Relaxed surfaces of PtCu6O8 (Pmmm)

Miller indices refer to the conventional cell with roughly a = 2.8 Å, b = 5.9 Å, c = 10.4 Å. A slab's termination, or an adsorbate's site, needn't be the most stable one. Unless it was free, the lattice is the bulk crystal's, which may come from another functional.

A (010) slab (12 Cu, 16 O and 2 Pt atoms, net moment 1.8 μB), relaxed in r2SCAN with the first 15 atoms held:
30
Lattice="2.8245 0 0 0 10.3813 0 0 0 24.4937" pbc="T T F"
O 0 1.401 5.825
O 0 8.981 5.825
Cu 1.412 2.62 5.965
O 0 3.817 6.044
O 0 6.565 6.044
Cu 1.412 7.761 5.965
Pt 0 0 7.23
Cu 0 5.191 7.351
O 0 1.39 8.622
O 0 8.992 8.622
Cu 1.412 2.601 8.721
Cu 1.412 7.78 8.721
O 0 3.903 8.846
O 0 6.478 8.846
Cu 0 5.191 10.284
O 0 1.395 11.802
Cu 1.412 2.615 11.776
O 0 3.914 11.756
O 0 6.467 11.756
Cu 1.412 7.766 11.776
O 0 8.986 11.802
Pt 0 0 13.188
Cu 0 5.191 13.225
O 0 1.327 14.631
Cu 1.412 2.525 14.617
Cu 1.412 7.856 14.617
O 0 9.054 14.631
O 0 3.79 14.654
O 0 6.591 14.654
Cu 0 5.191 15.885

A (010) slab (12 Cu, 16 O and 2 Pt atoms, net moment 1.8 μB), relaxed in r2SCAN with the first 15 atoms held:
30
Lattice="2.8245 0 0 0 10.3813 0 0 0 24.4937" pbc="T T F"
Cu 0 5.191 6.106
O 0 3.785 7.329
O 0 6.596 7.329
Cu 1.412 2.521 7.422
Cu 1.412 7.86 7.422
O 0 1.325 7.461
O 0 9.056 7.461
Cu 0 5.191 8.758
Pt 0 0 8.907
Cu 1.412 2.622 10.248
O 0 3.921 10.232
O 0 6.46 10.232
Cu 1.412 7.76 10.248
O 0 1.398 10.284
O 0 8.983 10.284
Cu 0 5.191 11.709
O 0 3.901 13.13
O 0 6.48 13.13
Cu 1.412 2.605 13.302
Cu 1.412 7.776 13.302
O 0 1.398 13.464
O 0 8.983 13.464
Cu 0 5.191 14.632
Pt 0 0 14.848
O 0 3.821 15.946
O 0 6.561 15.946
Cu 1.412 2.628 16.064
Cu 1.412 7.754 16.064
O 0 1.41 16.241
O 0 8.972 16.241

A (010) slab with H2O added as an adsorbate (36 Cu, 2 H, 49 O and 6 Pt atoms, net moment 6.2 μB), relaxed in r2SCAN with the first 45 atoms held:
93
Lattice="8.4734 0 0 0 10.3813 0 0 0 24.4937" pbc="T T F"
O 0 1.401 5.825
O 2.824 1.401 5.825
O 5.649 1.401 5.825
O 0 8.981 5.825
O 2.824 8.981 5.825
O 5.649 8.981 5.825
Cu 1.412 2.62 5.965
Cu 4.237 2.62 5.965
Cu 7.061 2.62 5.965
O 0 3.817 6.044
O 2.824 3.817 6.044
O 5.649 3.817 6.044
O 0 6.565 6.044
O 2.824 6.565 6.044
O 5.649 6.565 6.044
Cu 1.412 7.761 5.965
Cu 4.237 7.761 5.965
Cu 7.061 7.761 5.965
Pt 0 0 7.23
Pt 2.824 0 7.23
Pt 5.649 0 7.23
Cu 0 5.191 7.351
Cu 2.824 5.191 7.351
Cu 5.649 5.191 7.351
O 0 1.39 8.622
O 2.824 1.39 8.622
O 5.649 1.39 8.622
O 0 8.992 8.622
O 2.824 8.992 8.622
O 5.649 8.992 8.622
Cu 1.412 2.601 8.721
Cu 4.237 2.601 8.721
Cu 7.061 2.601 8.721
Cu 1.412 7.78 8.721
Cu 4.237 7.78 8.721
Cu 7.061 7.78 8.721
O 0 3.903 8.846
O 2.824 3.903 8.846
O 5.649 3.903 8.846
O 0 6.478 8.846
O 2.824 6.478 8.846
O 5.649 6.478 8.846
Cu 0 5.191 10.284
Cu 2.824 5.191 10.284
Cu 5.649 5.191 10.284
O 2.816 3.912 11.746
O 8.465 3.909 11.739
O 2.833 6.469 11.74
O 2.816 1.389 11.844
Cu 1.405 2.609 11.79
Cu 4.231 2.612 11.795
Cu 7.054 2.611 11.795
O 5.649 3.914 11.755
O 0.006 6.457 11.771
O 5.653 6.465 11.756
Cu 1.419 7.761 11.81
Cu 4.244 7.767 11.795
Cu 7.068 7.759 11.818
O 5.646 1.39 11.852
O 8.463 1.388 11.86
O 0.005 8.979 11.875
O 2.83 8.986 11.854
O 5.658 8.984 11.86
Pt 2.82 0.002 13.242
Pt 5.655 -0.001 13.248
Cu 2.829 5.191 13.205
Cu 5.653 5.191 13.225
Cu 8.463 5.173 13.226
Pt 8.466 10.378 13.259
Cu 4.218 2.544 14.631
Cu 1.385 2.563 14.591
Cu 7.044 2.564 14.606
O 2.8 3.822 14.64
O 8.44 3.826 14.619
O 2.848 6.592 14.597
Cu 1.418 7.832 14.644
Cu 4.25 7.854 14.622
O 5.647 1.348 14.68
O 2.796 1.351 14.673
O 8.45 1.352 14.691
O 5.631 3.815 14.655
O 0.026 6.503 14.688
O 5.641 6.571 14.66
Cu 7.077 7.812 14.672
O 0.004 9.03 14.699
O 5.665 9.043 14.688
O 2.833 9.051 14.683
Cu 2.725 5.225 15.896
Cu 5.247 5.194 15.876
Cu 0.149 5.304 16.072
H 0.05 3.169 17.145
O 0.084 4.043 17.566
H 0.868 4.038 18.127

A (010) slab (36 Cu, 48 O and 6 Pt atoms, net moment 6.2 μB), relaxed in r2SCAN with the first 45 atoms held:
90
Lattice="8.4734 0 0 0 10.3813 0 0 0 24.4937" pbc="T T F"
O 0 1.401 5.825
O 2.824 1.401 5.825
O 5.649 1.401 5.825
O 0 8.981 5.825
O 2.824 8.981 5.825
O 5.649 8.981 5.825
Cu 1.412 2.62 5.965
Cu 4.237 2.62 5.965
Cu 7.061 2.62 5.965
O 0 3.817 6.044
O 2.824 3.817 6.044
O 5.649 3.817 6.044
O 0 6.565 6.044
O 2.824 6.565 6.044
O 5.649 6.565 6.044
Cu 1.412 7.761 5.965
Cu 4.237 7.761 5.965
Cu 7.061 7.761 5.965
Pt 0 0 7.23
Pt 2.824 0 7.23
Pt 5.649 0 7.23
Cu 0 5.191 7.351
Cu 2.824 5.191 7.351
Cu 5.649 5.191 7.351
O 0 1.39 8.622
O 2.824 1.39 8.622
O 5.649 1.39 8.622
O 0 8.992 8.622
O 2.824 8.992 8.622
O 5.649 8.992 8.622
Cu 1.412 2.601 8.721
Cu 4.237 2.601 8.721
Cu 7.061 2.601 8.721
Cu 1.412 7.78 8.721
Cu 4.237 7.78 8.721
Cu 7.061 7.78 8.721
O 0 3.903 8.846
O 2.824 3.903 8.846
O 5.649 3.903 8.846
O 0 6.478 8.846
O 2.824 6.478 8.846
O 5.649 6.478 8.846
Cu 0 5.191 10.284
Cu 2.824 5.191 10.284
Cu 5.649 5.191 10.284
O 2.82 1.395 11.788
O 5.647 1.396 11.795
O 8.468 1.397 11.797
Cu 1.408 2.617 11.771
Cu 4.233 2.617 11.769
Cu 7.057 2.618 11.776
O 2.821 3.916 11.754
O 5.647 3.917 11.76
O 8.468 3.916 11.76
O 2.823 6.465 11.754
O 5.649 6.465 11.76
O 8.47 6.465 11.76
Cu 1.41 7.764 11.771
Cu 4.235 7.764 11.771
Cu 7.059 7.763 11.776
O 2.822 8.985 11.791
O 5.648 8.985 11.798
O 8.47 8.985 11.799
Pt 2.821 0.001 13.18
Pt 5.648 0.001 13.186
Pt 8.465 0.001 13.187
Cu 2.82 5.191 13.222
Cu 5.653 5.192 13.231
Cu 8.461 5.192 13.231
O 2.818 1.33 14.623
O 5.644 1.332 14.628
O 8.462 1.333 14.631
Cu 1.404 2.53 14.609
Cu 4.23 2.531 14.607
Cu 7.053 2.539 14.626
O 2.816 3.8 14.649
O 2.819 6.586 14.646
Cu 7.056 7.848 14.628
Cu 1.407 7.856 14.609
Cu 4.233 7.854 14.608
O 2.821 9.055 14.625
O 5.646 9.053 14.631
O 8.465 9.054 14.633
O 5.639 3.801 14.665
O 8.467 3.801 14.667
O 5.642 6.584 14.666
O 8.47 6.586 14.664
Cu 0.232 5.195 15.884
Cu 2.807 5.194 15.903
Cu 5.384 5.193 15.883

A (010) slab with NH3 added as an adsorbate (36 Cu, 3 H, 1 N, 48 O and 6 Pt atoms, net moment 6.2 μB), relaxed in r2SCAN with the first 45 atoms held:
94
Lattice="8.4734 0 0 0 10.3813 0 0 0 24.4937" pbc="T T F"
O 0 1.401 5.825
O 2.824 1.401 5.825
O 5.649 1.401 5.825
O 0 8.981 5.825
O 2.824 8.981 5.825
O 5.649 8.981 5.825
Cu 1.412 2.62 5.965
Cu 4.237 2.62 5.965
Cu 7.061 2.62 5.965
O 0 3.817 6.044
O 2.824 3.817 6.044
O 5.649 3.817 6.044
O 0 6.565 6.044
O 2.824 6.565 6.044
O 5.649 6.565 6.044
Cu 1.412 7.761 5.965
Cu 4.237 7.761 5.965
Cu 7.061 7.761 5.965
Pt 0 0 7.23
Pt 2.824 0 7.23
Pt 5.649 0 7.23
Cu 0 5.191 7.351
Cu 2.824 5.191 7.351
Cu 5.649 5.191 7.351
O 0 1.39 8.622
O 2.824 1.39 8.622
O 5.649 1.39 8.622
O 0 8.992 8.622
O 2.824 8.992 8.622
O 5.649 8.992 8.622
Cu 1.412 2.601 8.721
Cu 4.237 2.601 8.721
Cu 7.061 2.601 8.721
Cu 1.412 7.78 8.721
Cu 4.237 7.78 8.721
Cu 7.061 7.78 8.721
O 0 3.903 8.846
O 2.824 3.903 8.846
O 5.649 3.903 8.846
O 0 6.478 8.846
O 2.824 6.478 8.846
O 5.649 6.478 8.846
Cu 0 5.191 10.284
Cu 2.824 5.191 10.284
Cu 5.649 5.191 10.284
O 0 3.907 11.735
O 2.827 6.468 11.748
O 5.646 6.468 11.748
Cu 1.412 2.611 11.795
Cu 4.237 2.613 11.802
Cu 7.061 2.611 11.795
O 2.819 3.914 11.753
O 5.654 3.914 11.753
O 0 6.459 11.765
Cu 1.413 7.762 11.816
Cu 4.237 7.769 11.801
Cu 7.061 7.762 11.816
O 0 1.389 11.86
O 2.821 1.392 11.858
O 5.652 1.392 11.858
O 0 8.979 11.88
O 2.823 8.986 11.869
O 5.65 8.986 11.869
Cu 0 5.173 13.218
Cu 2.825 5.193 13.218
Cu 5.649 5.193 13.218
Pt 0 0 13.262
Pt 2.817 0.004 13.257
Pt 5.656 0.004 13.257
Cu 4.237 2.546 14.643
Cu 1.402 2.571 14.604
Cu 7.072 2.571 14.604
O 0 3.838 14.608
O 2.84 6.591 14.626
O 5.633 6.591 14.626
Cu 4.237 7.861 14.628
O 0 1.357 14.688
O 2.806 1.355 14.688
O 5.667 1.355 14.688
O 2.818 3.818 14.657
O 5.656 3.818 14.657
O 0 6.499 14.672
Cu 1.404 7.823 14.657
Cu 7.069 7.823 14.657
O 0 9.033 14.703
O 2.818 9.051 14.698
O 5.655 9.051 14.698
Cu 2.958 5.216 15.901
Cu 5.515 5.216 15.901
Cu 0 5.336 16.101
H 0.815 3.613 17.638
H 7.659 3.613 17.638
N 0 4.221 17.669
H 0 4.696 18.563

A (010) slab (36 Cu, 48 O and 6 Pt atoms, net moment 6.2 μB), relaxed in r2SCAN with the first 45 atoms held:
90
Lattice="8.4734 0 0 0 10.3813 0 0 0 24.4937" pbc="T T F"
O 0 1.401 5.825
O 2.824 1.401 5.825
O 5.649 1.401 5.825
O 0 8.981 5.825
O 2.824 8.981 5.825
O 5.649 8.981 5.825
Cu 1.412 2.62 5.965
Cu 4.237 2.62 5.965
Cu 7.061 2.62 5.965
O 0 3.817 6.044
O 2.824 3.817 6.044
O 5.649 3.817 6.044
O 0 6.565 6.044
O 2.824 6.565 6.044
O 5.649 6.565 6.044
Cu 1.412 7.761 5.965
Cu 4.237 7.761 5.965
Cu 7.061 7.761 5.965
Pt 0 0 7.23
Pt 2.824 0 7.23
Pt 5.649 0 7.23
Cu 0 5.191 7.351
Cu 2.824 5.191 7.351
Cu 5.649 5.191 7.351
O 0 1.39 8.622
O 2.824 1.39 8.622
O 5.649 1.39 8.622
O 0 8.992 8.622
O 2.824 8.992 8.622
O 5.649 8.992 8.622
Cu 1.412 2.601 8.721
Cu 4.237 2.601 8.721
Cu 7.061 2.601 8.721
Cu 1.412 7.78 8.721
Cu 4.237 7.78 8.721
Cu 7.061 7.78 8.721
O 0 3.903 8.846
O 2.824 3.903 8.846
O 5.649 3.903 8.846
O 0 6.478 8.846
O 2.824 6.478 8.846
O 5.649 6.478 8.846
Cu 0 5.191 10.284
Cu 2.824 5.191 10.284
Cu 5.649 5.191 10.284
O 0 1.397 11.8
O 2.824 1.397 11.799
O 5.649 1.397 11.799
Cu 1.412 2.618 11.775
Cu 4.237 2.618 11.774
Cu 7.061 2.618 11.775
O 0 3.917 11.756
O 2.824 3.917 11.756
O 5.65 3.917 11.756
O 0 6.467 11.754
O 2.824 6.467 11.754
O 5.649 6.467 11.754
Cu 1.412 7.766 11.775
Cu 4.237 7.766 11.774
Cu 7.061 7.766 11.775
O 0 8.987 11.802
O 2.824 8.987 11.802
O 5.649 8.987 11.802
Pt 0 0.003 13.191
Pt 2.825 0.003 13.19
Pt 5.648 0.003 13.19
Cu 0 5.193 13.226
Cu 2.822 5.193 13.224
Cu 5.652 5.193 13.224
O 0 1.331 14.637
O 2.824 1.331 14.635
O 5.649 1.331 14.635
Cu 1.412 2.531 14.622
Cu 4.237 2.531 14.617
Cu 7.061 2.531 14.622
Cu 1.412 7.859 14.622
Cu 4.237 7.86 14.617
Cu 7.061 7.859 14.622
O 0 9.06 14.64
O 2.825 9.06 14.638
O 5.649 9.06 14.638
O 0 3.796 14.659
O 2.824 3.797 14.655
O 5.649 3.797 14.655
O 0 6.595 14.656
O 2.825 6.593 14.652
O 5.649 6.593 14.652
Cu 0 5.197 15.887
Cu 2.884 5.197 15.889
Cu 5.59 5.197 15.889
